Relaxed structures: HfV6P4

One point defect at a time was put into HfV6P4: V-on-P antisite (9-fold site); V vacancy (11-fold site). The perfect cell has 33 atoms. Its lattice was held, and the atoms relaxed.

A neutral V-on-P antisite (9-fold site) in HfV6P4 (P-6m2), 33-atom cell, relaxed in r2SCAN:
{"group": "R32", "cell": {"a": 12.533, "c": 9.776}, "sites": [["Hf", "9e", 0, 0.6619, 0.5], ["P", "6c", 0, 0, 0.168], ["P", "9d", 0, 0.4877, 0], ["P", "18f", 0.0024, 0.4894, 0.6681], ["V", "3b", 0, 0, 0.5], ["V", "9d", 0, 0.8704, 0], ["V", "9e", 0, 0.2066, 0.5], ["V", "18f", 0.0011, 0.8666, 0.6689], ["V", "18f", 0.0017, 0.1984, 0.8313]]}

A neutral V-on-P antisite (9-fold site) in HfV6P4 (P-6m2), 33-atom cell, relaxed in PBEsol:
{"group": "R32", "cell": {"a": 12.477, "c": 9.673}, "sites": [["Hf", "9e", 0, 0.6634, 0.5], ["P", "6c", 0, 0, 0.1675], ["P", "9d", 0, 0.487, 0], ["P", "18f", 0.0019, 0.4881, 0.6675], ["V", "3b", 0, 0, 0.5], ["V", "9d", 0, 0.8696, 0], ["V", "9e", 0, 0.2065, 0.5], ["V", "18f", 0.0009, 0.8665, 0.6688], ["V", "18f", 0.0012, 0.1985, 0.8317]]}

A neutral V vacancy (11-fold site) in HfV6P4 (P-6m2), 33-atom cell, relaxed in r2SCAN:
32
Lattice="3.618 6.2666 -3.2586 3.618 -6.2666 -3.2586 -7.236 0 -3.2586" pbc="T T T"
V 1.507 -3.264 -6.512
P -3.511 -2.15 -6.517
P 3.655 -2.051 -6.505
Hf 0.002 -0.007 -6.509
V 3.57 0.415 -6.544
V 2.142 2.944 -6.491
V -2.192 2.968 -6.491
P -0.014 4.127 -6.529
P -1.716 -5.145 -4.925
P 1.664 -5.13 -4.916
V -3.607 -3.768 -4.893
V 3.632 -3.748 -4.921
P -0.009 -2.214 -4.923
V -5.024 -1.304 -4.935
V -2.174 -1.271 -4.855
V 5.078 -1.259 -4.882
P -5.323 1.115 -4.853
P -1.961 1.124 -4.86
P 1.929 1.12 -4.883
P 5.281 1.129 -4.888
V -0.008 2.536 -4.851
P 3.612 4.036 -4.893
P -3.639 4.059 -4.851
V -1.407 4.99 -4.888
V 1.417 5.006 -4.924
V 2.236 -1.263 -4.841
V 1.474 -3.295 -3.282
Hf 0.008 -0.005 -3.259
V -3.656 0.327 -3.263
V 2.139 2.94 -3.284
V 3.591 0.371 -3.235
Hf 0.007 0.002 -0.008

A neutral V vacancy (11-fold site) in HfV6P4 (P-6m2), 33-atom cell, relaxed in PBEsol:
32
Lattice="3.6017 6.2384 -3.2242 3.6017 -6.2384 -3.2242 -7.2034 0 -3.2242" pbc="T T T"
V 3.55 0.419 -6.473
P -0.014 4.112 -6.463
V 1.504 -3.272 -6.444
P -3.528 -2.122 -6.448
P 3.635 -2.044 -6.434
Hf 0.02 -0.005 -6.443
V 2.134 2.922 -6.425
V -2.19 2.955 -6.424
P -1.689 -5.102 -4.892
P 1.657 -5.109 -4.857
V -3.59 -3.752 -4.852
V 3.617 -3.734 -4.856
P -0.02 -2.231 -4.884
V -5.011 -1.287 -4.873
V 1.413 4.982 -4.871
V -2.161 -1.266 -4.816
V 2.211 -1.256 -4.8
V 5.056 -1.253 -4.821
P -5.282 1.133 -4.789
P -1.951 1.12 -4.816
P 1.929 1.123 -4.828
P 5.246 1.13 -4.836
V -0.007 2.524 -4.801
P -3.629 4.013 -4.781
P 3.594 4.006 -4.844
V -1.404 4.97 -4.836
V 1.449 -3.284 -3.249
Hf -7.189 -0.015 -3.23
Hf 0.023 -0.013 -3.224
V -3.618 0.334 -3.229
V 3.568 0.387 -3.2
V 2.138 2.929 -3.247
